Relaxed point defects in Ge4Se3S (Pmn21)

Each is one defect in a periodic cell, named by the atoms that it adds and removes. Nearby atoms may have rearranged, and its site needn't be the most stable one. Unless it was free, the lattice is the bulk crystal's, which may come from another functional.

F in place of one Se atom (FGe32S8Se23, charge +1), loosely relaxed in r2SCAN:
64
Lattice="0 11.4668 0 -11.241 5.7334 0 0 5.7334 11.4569" pbc="T T T"
Ge -11.128 6.884 0.02
Ge -8.564 15.654 0.022
Ge -2.926 4.13 0.05
Ge -5.456 6.997 0.136
Ge -2.912 9.862 0.053
Ge -5.458 12.729 0.191
Ge -8.547 7.404 2.55
Se -2.859 4.166 2.625
Se -11.07 7.005 2.608
S -5.421 6.993 2.575
Se -8.501 9.926 2.578
Se -2.858 9.894 2.636
Se -11.095 12.767 2.613
Se -8.489 15.571 2.617
S -5.398 12.718 2.658
Ge -5.525 4.569 2.903
Ge -3.031 7.314 2.884
Ge -5.507 10.3 2.903
Ge -8.558 13.014 2.891
Ge -2.985 13.042 2.904
Ge -11.217 10.241 3.016
Ge -11.16 15.918 2.982
Se -3.058 7.266 5.5
Se -5.538 10.18 5.504
S -11.104 10.323 5.465
Se -8.518 12.857 5.518
Se -2.841 12.967 5.497
S -11.131 15.939 5.46
Se -5.478 15.886 5.497
Ge -8.653 10.222 5.726
Ge -8.684 15.864 5.739
F -9.002 18.013 5.703
Ge -10.995 18.373 5.714
Ge -2.98 9.908 5.793
Ge -11.178 12.717 5.78
Ge -2.929 15.596 5.795
Ge -5.442 12.742 5.9
Ge -5.552 6.999 5.959
Se -8.502 10.003 8.297
S -5.408 12.718 8.349
Se -8.515 15.7 8.339
Se -11.093 18.52 8.323
S -5.374 6.957 8.391
Se -2.88 9.904 8.358
Se -11.096 12.811 8.388
Se -2.866 15.616 8.362
Ge -2.976 7.305 8.644
Ge -5.53 10.304 8.629
Ge -2.973 13.038 8.622
Ge -8.582 13.145 8.562
Ge -5.498 15.994 8.65
Ge -8.528 18.814 8.574
Ge -11.128 10.234 8.729
Ge -11.193 15.967 8.737
Se -8.515 18.718 11.11
Se -2.903 7.223 11.232
Se -5.496 10.132 11.225
Se -2.871 12.96 11.217
Se -5.488 15.864 11.247
S -11.066 15.96 11.183
S -11.019 21.666 11.179
Se -8.479 12.972 11.318
Ge -8.61 15.728 11.441
Ge -11.132 18.398 11.435

F in place of one Se atom (FGe32S8Se23, charge -1), loosely relaxed in r2SCAN:
64
Lattice="0 11.4668 0 -11.241 5.7334 0 0 5.7334 11.4569" pbc="T T T"
Ge -2.916 9.845 0.038
Ge -8.641 9.885 0.037
Ge -2.957 4.128 0.062
Ge -8.617 15.629 0.067
Ge -5.563 7.028 0.198
Ge -5.499 12.721 0.197
F -0.162 12.412 1.779
Se -2.923 4.1 2.606
S -5.449 6.956 2.618
Se -2.866 9.841 2.621
Se -8.495 15.679 2.629
Se -8.446 9.967 2.692
S -5.336 12.654 2.651
Se -11.14 12.997 2.698
Ge -5.536 4.541 2.903
Ge -3.002 7.285 2.891
Ge -5.513 10.233 2.942
Ge -2.932 12.991 2.909
Ge -8.605 13.106 2.904
Ge -9.073 7.529 3.086
Ge -11.191 15.558 3.061
Ge -11.008 9.745 3.217
Ge -10.978 19.102 5.201
Se -8.423 7.297 5.513
Se -2.859 7.26 5.502
Se -5.461 10.159 5.516
Se -8.457 12.952 5.519
Se -2.89 13.002 5.489
S -11.088 15.51 5.547
Se -5.464 15.894 5.509
S -10.951 10.015 5.575
Ge -11.109 13.043 5.712
Ge -2.854 9.918 5.806
Ge -8.639 15.578 5.792
Ge -2.908 15.649 5.776
Ge -5.455 7.048 5.884
Ge -8.466 9.967 5.856
Ge -5.471 12.777 5.903
S -5.397 6.998 8.32
S -5.409 12.725 8.348
Se -11.091 12.874 8.318
Se -2.817 15.657 8.348
Se -2.801 9.926 8.361
Se -8.406 9.967 8.405
Se -8.438 15.705 8.375
Se -11.119 18.599 8.501
Ge -2.96 7.341 8.597
Ge -5.542 10.313 8.633
Ge -2.965 13.064 8.633
Ge -5.536 16.052 8.619
Ge -11.15 10.232 8.674
Ge -8.588 13.113 8.694
Ge -8.616 18.825 8.664
Ge -11.152 16.041 8.754
S -11.089 21.629 11.094
Se -2.96 7.249 11.188
Se -5.547 10.17 11.227
Se -2.954 12.972 11.219
Se -5.507 15.881 11.217
S -11.057 15.979 11.203
Se -8.611 13.023 11.283
Ge -11.135 18.455 11.34
Se -8.54 18.748 11.255
Ge -0.018 6.874 11.405

F in place of one Se atom (FGe32S8Se23, atomic moments summing to 0.5 μB), loosely relaxed in r2SCAN:
64
Lattice="0 11.4668 0 -11.241 5.7334 0 0 5.7334 11.4569" pbc="T T T"
Ge -8.577 15.647 0.046
Ge -2.925 4.113 0.089
Ge -11.088 6.941 0.068
Ge -2.922 9.831 0.093
Ge -5.488 6.991 0.2
Ge -5.478 12.736 0.259
Se -8.498 9.898 2.585
Se -11.017 12.749 2.595
Se -2.872 4.117 2.664
Se -10.981 6.987 2.662
S -5.365 6.96 2.652
Se -2.889 9.85 2.666
S -5.315 12.706 2.717
Se -8.514 15.551 2.684
Ge -8.4 7.359 2.832
Ge -5.509 4.522 2.944
Ge -2.978 7.28 2.935
Ge -5.501 10.294 2.915
Ge -8.495 12.998 2.879
Ge -2.89 13.002 2.946
Ge -11.145 10.218 2.983
Ge -11.123 15.93 3
F -8.352 7.494 4.676
S -11.092 10.315 5.419
Se -3.029 7.21 5.535
Se -5.538 10.131 5.518
Se -8.456 12.839 5.469
Se -2.766 12.928 5.547
Se -5.515 15.833 5.532
S -11.172 15.94 5.495
Ge -8.64 10.227 5.651
Ge -11.114 12.724 5.721
Ge -2.986 9.871 5.822
Ge -2.964 15.601 5.811
Ge -11.075 18.313 5.821
Ge -5.473 12.694 5.912
Ge -8.814 16.369 5.892
Ge -5.569 6.962 5.967
Se -8.585 9.986 8.277
S -5.472 12.682 8.343
Se -11.132 12.802 8.311
Se -2.971 9.868 8.375
Se -0.008 12.781 8.377
Se -2.95 15.601 8.375
Se -8.611 15.726 8.361
S -5.44 18.407 8.409
Ge -8.691 18.838 8.41
Ge -8.611 13.146 8.535
Ge -3.042 13.03 8.629
Ge -3.037 7.285 8.65
Ge -5.582 10.267 8.657
Ge -5.547 15.991 8.681
Ge -11.137 10.26 8.753
Ge -11.208 15.946 8.789
Se -8.563 18.787 10.987
Se -8.556 13.063 11.118
Se -2.959 7.224 11.239
Se -2.945 12.95 11.232
S -11.042 15.988 11.208
S -11.004 21.719 11.214
Se -5.493 10.131 11.254
Se -5.485 15.869 11.28
Ge -11.097 18.419 11.434
Ge -8.586 15.666 11.451

F in place of one Se atom (FGe32S8Se23, charge +1), loosely relaxed in HSE06:
64
Lattice="0 11.4668 0 -11.241 5.7334 0 0 5.7334 11.4569" pbc="T T T"
Ge -11.109 6.905 0.01
Ge -2.933 9.848 0.05
Ge -8.59 15.702 0.029
Ge -2.946 4.113 0.051
Ge -5.444 6.978 0.132
Ge -5.446 12.718 0.184
Ge -8.556 7.42 2.496
Se -2.899 4.145 2.637
Se -11.062 7.024 2.608
S -5.409 6.98 2.577
Se -2.899 9.88 2.636
Se -8.534 9.963 2.572
Se -11.088 12.787 2.634
Se -8.53 15.602 2.638
S -5.389 12.707 2.651
Ge -5.491 4.555 2.885
Ge -3.032 7.309 2.869
Ge -5.489 10.286 2.895
Ge -8.571 13.038 2.867
Ge -2.993 13.021 2.886
Ge -11.17 10.255 3.009
Ge -11.134 15.94 2.974
Se -3.046 7.243 5.498
Se -5.525 10.151 5.509
S -11.079 10.332 5.465
Se -8.51 12.883 5.529
Se -2.845 12.943 5.499
Se -5.471 15.867 5.501
S -11.114 15.956 5.473
Ge -8.649 10.261 5.716
Ge -8.69 15.902 5.749
F -9.003 18.036 5.748
Ge -10.994 18.373 5.74
Ge -2.987 9.884 5.78
Ge -11.157 12.725 5.767
Ge -2.941 15.573 5.789
Ge -5.531 6.979 5.948
Ge -5.421 12.714 5.898
Se -8.535 10 8.309
S -5.394 12.698 8.348
S -5.373 6.946 8.392
Se -2.918 9.877 8.361
Se -11.091 12.818 8.379
Se -2.902 15.6 8.369
Se -8.548 15.709 8.353
Se -11.089 18.525 8.354
Ge -8.592 13.15 8.539
Ge -2.99 7.288 8.63
Ge -5.505 10.281 8.619
Ge -2.986 13.022 8.609
Ge -5.477 15.986 8.636
Ge -8.548 18.818 8.596
Ge -11.104 10.247 8.727
Ge -11.168 15.977 8.746
Se -8.522 18.719 11.137
Se -2.906 7.207 11.233
Se -5.489 10.111 11.225
Se -2.883 12.943 11.221
Se -5.482 15.851 11.247
S -11.054 15.982 11.197
S -11.014 21.683 11.191
Se -8.482 12.967 11.302
Ge -8.626 15.784 11.43
Ge -11.114 18.415 11.451

F in place of one Se atom (FGe32S8Se23, atomic moments summing to 0.5 μB), relaxed in HSE06:
64
Lattice="0 11.4668 0 -11.241 5.7334 0 0 5.7334 11.4569" pbc="T T T"
Ge -11.073 6.968 0.049
Ge -8.595 15.689 0.044
Ge -2.951 4.083 0.098
Ge -2.937 9.815 0.092
Ge -5.487 6.969 0.207
Ge -5.473 12.711 0.26
Se -10.99 7.017 2.649
Se -8.512 9.943 2.569
Se -11.042 12.774 2.6
Se -2.896 4.095 2.678
S -5.365 6.937 2.66
Se -2.901 9.831 2.671
S -5.33 12.677 2.725
Se -8.534 15.591 2.687
Ge -8.419 7.385 2.772
Ge -5.497 4.506 2.941
Ge -2.987 7.261 2.926
Ge -5.487 10.26 2.917
Ge -8.53 13.018 2.866
Ge -2.918 12.977 2.944
Ge -11.13 10.242 2.973
Ge -11.11 15.959 2.996
F -8.333 7.489 4.618
S -11.084 10.321 5.419
Se -3.015 7.193 5.543
Se -5.518 10.112 5.532
Se -8.474 12.862 5.466
Se -5.505 15.816 5.547
S -11.136 15.943 5.5
Ge -8.646 10.252 5.648
Se -2.791 12.911 5.554
Ge -11.102 12.724 5.706
Ge -2.984 9.853 5.824
Ge -2.972 15.577 5.815
Ge -11.012 18.308 5.848
Ge -5.431 12.674 5.907
Ge -8.795 16.402 5.9
Ge -5.537 6.948 5.962
Se -8.594 9.998 8.292
Se -11.134 12.812 8.304
Se -2.979 9.861 8.395
S -5.452 12.671 8.351
Se -2.961 15.595 8.393
Se -8.612 15.739 8.358
S -5.428 18.397 8.41
Se -11.24 18.518 8.392
Ge -8.623 13.15 8.517
Ge -8.7 18.841 8.458
Ge -3.043 13.017 8.625
Ge -3.035 7.269 8.65
Ge -5.569 10.257 8.655
Ge -5.537 15.978 8.666
Ge -11.127 10.279 8.751
Ge -11.195 15.959 8.783
Se -8.575 18.798 11.023
Se -8.555 13.075 11.09
Se -2.963 12.937 11.241
S -11.045 16.006 11.208
S -11.01 21.745 11.212
Se -2.968 7.206 11.254
Se -5.494 10.113 11.264
Se -5.486 15.848 11.278
Ge -8.603 15.698 11.427
Ge -11.098 18.435 11.441

F in place of one Se atom (FGe32S8Se23, charge -1), relaxed in HSE06:
64
Lattice="0 11.4668 0 -11.241 5.7334 0 0 5.7334 11.4569" pbc="T T T"
Ge -11.059 6.919 0.038
Ge -11.041 12.684 0.034
Ge -2.965 4.118 0.075
Ge -2.954 9.861 0.07
Ge -8.6 15.556 0.072
Ge -5.513 7.016 0.181
Ge -5.514 12.75 0.204
Se -11.017 7.014 2.643
S -5.402 6.994 2.636
Se -8.52 9.96 2.586
Se -2.926 4.15 2.659
Ge -8.442 7.378 2.722
Se -2.928 9.897 2.653
S -5.41 12.726 2.67
Se -11.12 12.769 2.664
Se -8.549 15.608 2.701
Ge -8.585 12.999 2.756
Ge -5.515 4.569 2.94
Ge -3.021 7.331 2.919
Ge -5.524 10.306 2.911
Ge -2.994 13.037 2.932
Ge -11.122 10.237 3.041
Ge -11.094 15.964 3.009
F -8.322 7.441 4.563
Se -3.053 7.289 5.527
Se -5.508 10.19 5.521
S -11.067 10.313 5.476
Se -8.524 12.838 5.507
Se -2.907 13.002 5.529
Se -5.471 15.9 5.538
S -11.095 15.968 5.516
Ge -8.61 10.275 5.698
Ge -11.074 12.726 5.721
Ge -2.967 9.916 5.817
Ge -2.946 15.606 5.81
Ge -5.459 12.768 5.894
Ge -8.747 16.208 5.91
Ge -10.739 18.296 5.929
Ge -5.544 7.03 5.974
Ge -8.753 18.286 7.921
Se -11.15 12.769 8.349
S -5.404 6.98 8.412
Se -2.92 9.905 8.39
Se -8.473 10.161 8.379
S -5.458 12.722 8.366
Se -2.918 15.617 8.398
Se -8.543 15.781 8.412
Se -11.232 18.442 8.435
Ge -8.601 12.794 8.51
Ge -5.573 10.296 8.65
Ge -3.058 13.027 8.64
Ge -3.017 7.301 8.663
Ge -5.499 16.026 8.651
Ge -11.065 10.233 8.775
Ge -11.212 15.886 8.815
Se -8.565 13.003 11.103
Se -2.982 12.977 11.245
S -11.057 15.951 11.234
S -11.019 21.676 11.226
Se -2.968 7.245 11.259
Se -5.512 10.153 11.253
Se -5.51 15.889 11.26
Se -8.56 18.713 11.299
Ge -8.628 15.658 11.402

Cl in place of one S atom (ClGe32S7Se24, charge +1), relaxed in r2SCAN:
64
Lattice="0 11.4668 0 -11.241 5.7334 0 0 5.7334 11.4569" pbc="T T T"
Ge -2.824 4.136 0.045
Ge -11.199 6.927 0.04
Ge -2.802 9.869 0.042
Ge -11.2 12.684 0.026
Ge -8.425 9.87 0.052
Ge -8.432 15.608 0.054
Ge -5.562 7.01 0.187
Ge -5.564 12.745 0.16
Se -2.743 4.17 2.611
S -5.492 6.977 2.635
Se -8.371 9.894 2.609
Se -2.746 9.917 2.628
Se -11.141 12.721 2.644
S -5.479 12.712 2.611
Se -8.356 15.633 2.631
Se -11.146 18.423 2.645
Ge -0.063 4.448 2.766
Ge -5.659 4.557 2.867
Ge -8.55 7.302 2.908
Ge -2.997 7.33 2.907
Ge -5.659 10.298 2.867
Ge -8.535 13.049 2.905
Ge -2.988 13.041 2.903
Ge -0.059 10.14 2.994
Cl -0.021 4.336 5.291
Se -8.477 7.251 5.491
Se -2.848 7.284 5.495
S -0.015 10.074 5.48
Se -5.608 10.155 5.487
Se -8.492 13.003 5.476
Se -2.879 12.969 5.501
Se -5.613 15.867 5.505
Ge -8.286 9.896 5.796
Ge -2.811 9.889 5.814
Ge -11.197 13.137 5.759
Ge -8.409 15.61 5.799
Ge -2.944 15.589 5.77
Ge -11.193 18.348 5.811
Ge -5.57 7.02 5.919
Ge -5.56 12.748 5.919
S -5.475 12.719 8.347
Se -11.138 12.864 8.31
Se -8.345 15.668 8.346
Se -2.76 15.654 8.337
S -5.491 18.442 8.347
Se -8.307 9.929 8.35
Se -2.717 9.925 8.373
Se -11.132 18.509 8.368
Ge -2.994 7.323 8.627
Ge -5.633 10.289 8.631
Ge -8.539 13.082 8.623
Ge -2.987 13.056 8.638
Ge -5.651 16.018 8.644
Ge -8.532 18.807 8.642
Ge -0.049 4.511 8.674
Ge -0.045 10.206 8.788
S -11.233 21.711 11.095
Se -2.883 7.25 11.213
Se -5.607 10.154 11.227
Se -8.493 12.991 11.193
Se -2.877 12.984 11.224
Se -5.597 15.883 11.232
S -11.228 15.976 11.226
Se -8.495 18.726 11.209

Cl in place of one S atom (ClGe32S7Se24, charge -1), relaxed in r2SCAN:
64
Lattice="0 11.4668 0 -11.241 5.7334 0 0 5.7334 11.4569" pbc="T T T"
Ge -2.961 4.108 0.046
Ge -11.147 6.972 0.058
Ge -2.966 9.848 0.058
Ge -8.654 10.016 0.075
Ge -8.645 15.829 0.083
Ge -5.518 6.995 0.168
Ge -5.518 12.724 0.15
Se -11.114 13.059 2.401
Se -2.946 4.141 2.592
S -5.429 6.962 2.612
Se -2.988 9.878 2.615
S -5.476 12.707 2.604
Se -11.157 7.169 2.679
Se -8.681 10.1 2.684
Se -8.518 15.821 2.663
Ge -8.562 13.224 2.765
Ge -5.505 4.53 2.875
Ge -3.027 7.317 2.88
Ge -8.661 7.486 2.882
Ge -5.614 10.294 2.9
Ge -3.036 13.061 2.889
Ge -11.118 16.023 2.993
Ge -11.101 10.699 3.371
Ge -10.996 12.605 5.184
Se -8.529 13.033 5.343
Se -8.506 7.264 5.458
Se -2.918 7.253 5.473
Se -5.559 10.143 5.505
Se -2.96 12.959 5.482
S -10.973 15.789 5.475
Se -5.459 15.86 5.489
Ge -11.103 18.224 5.726
Ge -2.951 9.832 5.786
Ge -8.595 15.628 5.781
Ge -2.918 15.576 5.79
Ge -5.487 6.982 5.894
Ge -8.649 9.839 5.885
Ge -5.51 12.736 5.917
Cl -11.116 9.57 6.163
S -5.406 6.943 8.349
Se -2.872 9.845 8.345
Se -11.138 12.643 8.304
Se -11.075 18.357 8.349
S -5.39 12.678 8.362
Se -8.502 15.542 8.392
Se -2.873 15.591 8.361
Se -8.452 9.842 8.463
Ge -2.957 7.274 8.617
Ge -5.524 10.26 8.621
Ge -8.661 12.975 8.632
Ge -2.977 13.009 8.627
Ge -5.543 16 8.606
Ge -8.539 18.749 8.616
Ge -11.107 15.841 8.761
Ge -11.174 10.191 8.854
Se -2.932 7.209 11.217
Se -5.526 10.12 11.222
Se -2.928 12.947 11.217
Se -8.551 12.989 11.232
Se -5.533 15.854 11.202
S -11.055 16.004 11.216
Se -8.499 18.718 11.187
Ge -11.095 18.434 11.278
S -11.065 21.758 11.397

Cl in place of one S atom (ClGe32S7Se24, charge +1), relaxed in HSE06:
64
Lattice="0 11.4668 0 -11.241 5.7334 0 0 5.7334 11.4569" pbc="T T T"
Ge -11.114 6.949 0.023
Ge -8.576 9.904 0.013
Ge -11.107 12.703 0.007
Ge -8.587 15.65 0.013
Ge -2.957 4.103 0.056
Ge -2.951 9.839 0.054
Ge -5.49 6.993 0.184
Ge -5.487 12.73 0.177
Se -2.92 4.139 2.634
S -5.423 6.972 2.644
Se -8.549 9.889 2.609
Se -2.928 9.877 2.644
Se -11.098 12.74 2.628
S -5.427 12.707 2.638
Se -8.552 15.633 2.625
Se -11.107 18.445 2.634
Ge -11.139 10.201 2.764
Ge -5.509 4.552 2.891
Ge -8.587 7.306 2.875
Ge -3.027 7.302 2.903
Ge -5.514 10.288 2.872
Ge -3.026 13.02 2.898
Ge -8.57 13.068 2.876
Ge -11.15 15.898 2.985
Cl -11.082 10.103 5.326
Se -8.553 7.245 5.482
Se -2.931 7.257 5.514
Se -5.57 10.142 5.51
Se -8.568 12.998 5.477
Se -2.954 12.959 5.516
S -11.065 15.84 5.491
Se -5.513 15.859 5.523
Ge -8.409 9.891 5.761
Ge -2.987 9.857 5.801
Ge -11.11 13.148 5.754
Ge -8.552 15.645 5.764
Ge -2.991 15.578 5.788
Ge -11.118 18.364 5.795
Ge -5.488 7.003 5.922
Ge -5.5 12.756 5.929
Se -8.484 9.952 8.32
Se -11.1 12.883 8.317
Se -8.522 15.697 8.344
S -5.425 6.973 8.37
Se -2.902 9.884 8.366
S -5.426 12.719 8.372
Se -2.913 15.621 8.366
Se -11.102 18.537 8.368
Ge -3.02 7.294 8.632
Ge -5.507 10.289 8.633
Ge -3.021 13.03 8.636
Ge -8.57 13.111 8.605
Ge -5.507 16.017 8.641
Ge -8.567 18.83 8.613
Ge -11.123 10.269 8.683
Ge -11.136 15.964 8.76
S -11.038 21.714 11.122
Se -2.94 7.221 11.236
Se -5.507 10.126 11.242
Se -8.556 13.019 11.183
Se -2.94 12.953 11.243
Se -5.503 15.857 11.247
S -11.033 15.981 11.222
Se -8.547 18.754 11.193

Cl in place of one S atom (ClGe32S7Se24, charge -1), loosely relaxed in HSE06:
64
Lattice="0 11.4668 0 -11.241 5.7334 0 0 5.7334 11.4569" pbc="T T T"
Ge -11.154 7.049 0.027
Ge -2.964 4.07 0.06
Ge -8.663 4.556 0.085
Ge -2.969 9.81 0.066
Ge -8.697 10.258 0.112
Ge -5.502 12.637 0.137
Ge -5.493 6.911 0.157
Se -11.093 13.185 2.364
Se -2.962 4.064 2.614
S -5.402 6.893 2.6
Se -11.153 7.3 2.603
Se -3.032 9.81 2.625
S -5.466 12.642 2.593
Ge -8.575 13.373 2.724
Se -8.546 15.991 2.704
Ge -8.673 7.658 2.815
Se -8.74 10.284 2.753
Ge -5.507 4.476 2.871
Ge -3.017 7.257 2.865
Ge -5.627 10.244 2.91
Ge -3.049 12.988 2.864
Ge -11.104 16.131 2.963
Ge -11.113 10.907 3.507
Se -8.507 13.228 5.287
Se -8.538 7.414 5.362
Ge -10.967 12.783 5.382
S -10.995 15.85 5.446
Se -2.938 7.221 5.472
Se -5.568 10.121 5.518
Se -2.963 12.923 5.475
Se -5.484 15.825 5.494
Ge -11.108 18.276 5.695
Ge -2.997 9.814 5.771
Ge -2.96 15.545 5.773
Ge -8.615 15.765 5.83
Ge -5.471 6.955 5.906
Ge -5.485 12.719 5.931
Ge -8.746 9.916 5.959
Cl -11.182 9.581 6.162
Se -11.04 12.519 8.195
Se -11.021 18.266 8.297
S -5.336 6.922 8.371
Se -2.94 9.812 8.351
S -5.334 12.665 8.386
Se -2.929 15.553 8.359
Se -8.528 9.644 8.534
Se -8.564 15.386 8.463
Ge -2.935 7.233 8.605
Ge -5.505 10.232 8.616
Ge -8.576 12.822 8.58
Ge -2.948 12.973 8.614
Ge -5.509 15.963 8.606
Ge -8.515 18.546 8.577
Ge -11.115 15.778 8.804
Ge -11.147 21.551 8.886
Se -8.418 18.497 11.141
Se -2.864 7.165 11.218
Se -5.518 10.05 11.226
Se -8.456 12.819 11.163
Se -2.859 12.906 11.209
Se -5.519 15.783 11.21
S -11.11 16.125 11.25
Ge -11.138 18.529 11.271
S -11.097 21.861 11.406

Al in place of one Ge atom (AlGe31S8Se24, charge -1), relaxed in r2SCAN:
64
Lattice="0 11.4668 0 -11.241 5.7334 0 0 5.7334 11.4569" pbc="T T T"
Ge -8.58 10.097 0.015
Ge -2.865 10.139 0.049
Ge -8.603 15.773 0.041
Ge -2.886 4.407 0.054
Ge -5.734 7.223 0.084
Ge -5.646 12.962 0.089
Se -0.035 1.487 2.496
S -5.665 7.148 2.507
S -5.658 12.892 2.538
Se -2.933 4.352 2.638
Se -0.081 7.239 2.608
Se -8.558 10.081 2.596
Se -2.935 10.084 2.624
Se -8.562 15.8 2.616
Ge -5.876 4.703 2.827
Ge -3.185 7.461 2.842
Ge -5.868 10.448 2.825
Ge -3.185 13.192 2.833
Ge -8.735 7.479 2.854
Ge -0.255 10.382 2.911
Ge -8.748 13.197 2.897
Ge -0.263 4.641 2.979
S -0.25 10.389 5.323
S -0.26 4.661 5.396
Se -8.664 7.397 5.397
Se -3.065 7.39 5.393
Se -5.81 10.317 5.401
Se -8.699 13.128 5.443
Se -3.057 13.133 5.387
Se -5.834 16.045 5.407
Ge -2.695 9.99 5.824
Ge -0.022 12.812 5.774
Ge -8.377 9.991 5.871
Ge -8.401 15.723 5.896
Ge -2.707 15.755 5.856
Ge -0.019 7.064 5.99
Ge -5.587 12.838 6.027
Ge -5.627 7.081 6.058
Se -8.098 9.716 8.433
Se -2.485 9.707 8.416
S -5.234 12.508 8.438
Se -2.487 15.431 8.434
Se -10.921 18.256 8.405
Se -8.108 15.437 8.463
S -5.26 18.239 8.479
Se -10.936 12.503 8.632
Ge -2.76 7.097 8.672
Ge -5.433 10.078 8.657
Ge -8.373 12.81 8.72
Ge -2.774 12.812 8.66
Ge -11.07 15.675 8.695
Ge -5.452 15.809 8.667
Ge -8.343 18.565 8.653
Ge -11.075 21.354 8.754
S -11.014 15.488 11.111
Se -2.527 7.021 11.2
Se -5.437 9.946 11.233
Se -2.697 12.765 11.219
Se -5.432 15.668 11.241
Se -8.265 18.464 11.227
S -11.041 21.231 11.168
Se -8.464 12.693 11.262
Ge -0.034 13.006 11.448
Al -11.202 13.092 11.384

Al in place of one Ge atom (AlGe31S8Se24, charge +1), loosely relaxed in r2SCAN:
64
Lattice="0 11.4668 0 -11.241 5.7334 0 0 5.7334 11.4569" pbc="T T T"
Ge -11.122 6.843 0.001
Ge -8.724 9.878 0.014
Ge -2.963 9.868 0.034
Ge -5.52 6.973 0.199
Ge -5.474 12.779 0.183
Se -2.418 4.161 2.615
S -5.495 6.903 2.646
Se -9.118 9.808 2.569
Se -11.141 12.753 2.583
Se -8.431 15.619 2.635
Se -11.163 18.367 2.63
Se -3.012 9.893 2.656
S -5.343 12.797 2.655
Ge -5.751 4.487 2.902
Ge -8.653 7.288 2.893
Ge -3.074 7.263 2.914
Ge -5.569 10.409 2.94
Ge -8.536 13.008 2.907
Ge -2.888 13.012 2.945
Ge -0.036 10.145 3.063
Al -0.119 4.689 3.216
S -11.19 15.972 5.444
S -0.02 4.513 5.483
Se -2.947 7.223 5.502
Se -8.538 7.265 5.45
Se -5.557 10.175 5.519
Se -8.535 12.995 5.462
Se -2.889 12.987 5.519
Se -5.652 15.877 5.472
Ge -8.46 9.868 5.746
Ge -11.186 18.391 5.726
Ge -2.86 9.844 5.799
Ge -11.185 12.713 5.778
Ge -8.467 15.62 5.783
Ge -2.815 15.612 5.788
Ge -5.562 6.99 5.912
Ge -5.522 12.759 5.941
Se -8.365 9.9 8.3
Se -11.131 18.489 8.325
Se -2.759 9.901 8.368
Se -11.121 12.728 8.352
S -5.438 12.705 8.384
Se -8.364 15.648 8.358
Se -2.736 15.628 8.356
S -5.452 18.431 8.363
Ge -2.999 7.29 8.624
Ge -8.55 13.057 8.609
Ge -11.185 15.943 8.606
Ge -5.556 16.021 8.629
Ge -8.557 18.777 8.59
Ge -11.153 10.166 8.743
Ge -5.53 10.287 8.667
Ge -2.996 13.041 8.655
S -11.129 15.973 11.046
Se -2.901 7.258 11.221
Se -8.553 12.989 11.178
Se -5.514 15.908 11.226
Se -8.54 18.722 11.17
S -11.009 21.632 11.178
Se -5.428 10.135 11.271
Se -2.939 12.971 11.251
Ge -2.783 9.859 11.435
Ge -11.149 18.415 11.407
Ge -8.507 21.327 11.456

Al in place of one Ge atom (AlGe31S8Se24, charge +1), relaxed in HSE06:
64
Lattice="0 11.4668 0 -11.241 5.7334 0 0 5.7334 11.4569" pbc="T T T"
Ge -2.983 4.44 0.041
Ge -11.205 13.06 0.024
Ge -8.688 15.825 0.009
Ge -2.811 10.156 0.082
Ge -5.738 12.762 0.128
Al -0.029 1.888 0.213
Ge -5.496 7.129 0.176
S -5.547 12.792 2.538
Se -2.924 4.304 2.619
S -5.434 7.111 2.576
Se -11.214 7.251 2.618
Se -8.536 10.075 2.573
Se -11.149 12.993 2.593
Se -8.548 15.822 2.588
Se -2.891 10.059 2.653
Ge -8.652 7.466 2.817
Ge -3.081 13.15 2.804
Ge -8.602 13.222 2.822
Ge -5.517 4.675 2.905
Ge -3.032 7.438 2.869
Ge -11.151 10.369 2.934
Ge -5.551 10.365 2.891
Ge -11.17 16.049 2.97
Se -8.625 7.36 5.372
S -11.048 10.313 5.36
Se -3.005 13.04 5.387
Se -8.587 13.09 5.388
S -11.057 16.025 5.417
Se -2.996 7.317 5.46
Se -5.518 10.206 5.496
Se -5.496 15.971 5.524
Ge -8.622 9.936 5.748
Ge -11.131 12.727 5.732
Ge -2.956 9.907 5.808
Ge -2.947 15.616 5.781
Ge -8.609 15.662 5.764
Ge -11.128 18.427 5.859
Ge -5.507 12.757 5.957
Ge -5.472 7.044 6.089
Se -11.038 12.547 8.315
Se -8.518 9.679 8.38
Se -2.864 9.768 8.412
S -5.31 12.617 8.417
Se -8.519 15.416 8.375
Se -2.879 15.468 8.396
Se -10.937 18.271 8.461
S -5.182 18.367 8.545
Ge -2.767 7.2 8.6
Ge -8.57 12.861 8.618
Ge -2.937 12.897 8.632
Ge -8.422 18.585 8.612
Ge -5.48 10.203 8.679
Ge -11.099 15.691 8.696
Ge -5.428 15.964 8.687
Ge -11.118 21.412 8.711
Se -2.352 7.085 11.203
Se -8.979 12.686 11.173
S -11.058 15.607 11.199
Se -8.405 18.444 11.232
S -11.096 21.217 11.192
Se -5.514 10.133 11.273
Se -2.9 12.844 11.262
Se -5.382 15.89 11.296
Ge -8.58 15.801 11.455
